Relaxed surfaces of TiNbSbO6 (P-1)

Miller indices refer to the conventional cell with roughly a = 4.9 Å, b = 5.6 Å, c = 8.7 Å, alpha = 91.7°, beta = 106.3°, gamma = 90.7°. A slab's termination, or an adsorbate's site, needn't be the most stable one. Unless it was free, the lattice is the bulk crystal's, which may come from another functional.

A (001) slab (4 Nb, 24 O, 4 Sb and 4 Ti atoms), relaxed in r2SCAN:
36
Lattice="4.8467 0 0 -0.0797 5.5219 0 0 0 31.3364" pbc="T T F"
Sb 4.536 3.918 8.094
O 0.647 0.207 8.504
O 1.383 3.157 8.705
O 3.805 2.259 9.504
O 3.445 4.761 9.611
Nb 4.823 0.831 10.132
Ti 2.244 3.437 10.292
O 1.484 1.712 11.002
O 0.903 4.518 11.029
O 3.853 0.549 11.925
O 3.336 3.292 12.033
Ti 2.414 1.483 12.784
Nb -0.029 4.254 12.778
O 1.021 2.889 13.348
O 1.369 0.179 13.386
O 3.234 1.947 14.518
O 3.946 4.72 14.538
Sb 4.596 1.028 15.666
Sb 2.593 3.725 15.67
O 3.243 0.033 16.799
O 3.955 2.807 16.818
O 1.322 1.864 17.988
O 0.973 4.574 17.95
Nb 2.372 0.499 18.558
Ti 4.776 3.27 18.552
O 3.853 1.461 19.303
O 3.336 4.205 19.412
O 1.439 0.235 20.308
O 0.859 3.041 20.335
Ti 0.098 1.316 21.045
Nb 2.366 3.922 21.204
O 3.665 5.514 21.726
O 3.384 2.494 21.832
O 0.959 1.596 22.631
O 1.696 4.546 22.832
Sb 2.654 0.835 23.242

A (001) slab (4 Nb, 24 O, 4 Sb and 4 Ti atoms), relaxed in r2SCAN with the first 14 atoms held:
36
Lattice="4.8467 0 0 -0.0797 5.5219 0 0 0 30.2271" pbc="T T F"
O 3.21 1.951 12.252
O 3.962 4.701 12.274
Sb 4.582 1.031 13.388
Sb 2.608 3.722 13.411
O 3.227 0.052 14.525
O 3.979 2.802 14.547
O 1.361 1.93 15.68
O 0.928 4.646 15.694
Nb 2.343 0.529 16.283
Ti -0.022 3.266 16.286
O 3.894 1.418 17.044
O 3.283 4.177 17.029
O 0.872 3.079 18.044
O 1.483 0.32 18.06
O 3.749 2.113 7.286
O 3.383 4.835 7.328
Nb 4.641 0.745 8.076
Ti 2.49 3.478 8.132
O 1.447 1.695 8.577
O 0.862 4.441 8.652
O 3.907 0.614 9.775
O 3.283 3.346 9.759
Ti 2.342 1.605 10.577
Nb 0.066 4.319 10.567
O 1.451 0.082 11.055
O 0.954 2.793 11.056
Ti 4.799 1.253 18.879
Nb 2.413 3.987 18.873
O 3.4 2.564 19.402
O 3.762 5.364 19.391
O 0.797 1.682 20.53
O 1.513 4.431 20.56
Sb 2.017 0.895 21.878
Sb 0.259 3.622 21.88
O 1.606 2.584 22.845
O 0.609 5.334 22.826
